Relaxed crystal structures

MgMn3Mo4O16 (C2/m), relaxed in r2SCAN+U:
{"group": "C2/m", "cell": {"a": 8.733, "b": 5.817, "c": 13.091, "beta": 89.84}, "sites": [["Mg", "2a", 0, 0, 0], ["Mn", "2c", 0, 0, 0.5], ["Mn", "4i", 0.0014, 0, 0.2465], ["Mo", "4i", 0.3562, 0, 0.121], ["Mo", "4i", 0.6442, 0, 0.3733], ["O", "4i", 0.2335, 0, 0.017], ["O", "4i", 0.2436, 0, 0.231], ["O", "4i", 0.7611, 0, 0.2652], ["O", "4i", 0.7601, 0, 0.4815], ["O", "8j", 0.4742, 0.2553, 0.1189], ["O", "8j", 0.5263, 0.2545, 0.3732]]}

MgMn3Mo4O16 (P2), relaxed in r2SCAN+U:
{"group": "P2", "cell": {"a": 9.546, "b": 5.746, "c": 4.942, "beta": 90.47}, "sites": [["Mg", "1a", 0, 0.1788, 0], ["Mn", "1b", 0, 0.8209, 0.5], ["Mn", "1c", 0.5, 0.1871, 0], ["Mn", "1d", 0.5, 0.8107, 0.5], ["Mo", "2e", 0.2478, 0.6864, 0.0016], ["Mo", "2e", 0.2475, 0.3126, 0.5027], ["O", "2e", 0.1211, 0.1282, 0.3452], ["O", "2e", 0.6259, 0.1215, 0.3514], ["O", "2e", 0.1223, 0.8803, 0.8553], ["O", "2e", 0.6244, 0.875, 0.8512], ["O", "2e", 0.1414, 0.3927, 0.8102], ["O", "2e", 0.6438, 0.3974, 0.8004], ["O", "2e", 0.1423, 0.6055, 0.3086], ["O", "2e", 0.6455, 0.602, 0.3034]]}

MgMn3Mo4O16 (Cm), relaxed in r2SCAN+U:
{"group": "Cm", "cell": {"a": 10.433, "b": 9.513, "c": 7.136, "beta": 106.53}, "sites": [["Mg", "2a", 0.2993, 0, 0.6375], ["Mn", "2a", 0.7087, 0, 0.3613], ["Mn", "4b", 0.4992, 0.1826, -0.0023], ["Mo", "4b", 0.5054, 0.2508, 0.5023], ["Mo", "2a", 0.2309, 0, 0.0955], ["Mo", "2a", 0.7698, 0, 0.9045], ["O", "4b", 0.544, 0.1531, 0.3088], ["O", "4b", 0.4578, 0.1518, 0.6882], ["O", "2a", 0.356, 0, 0.9572], ["O", "2a", 0.642, 0, 0.0362], ["O", "4b", 0.6356, 0.3482, 0.0297], ["O", "4b", 0.364, 0.3475, 0.9701], ["O", "2a", 0.299, 0, 0.351], ["O", "2a", 0.6993, 0, 0.6491], ["O", "4b", 0.6459, 0.3538, 0.6091], ["O", "4b", 0.3676, 0.3559, 0.3935]]}
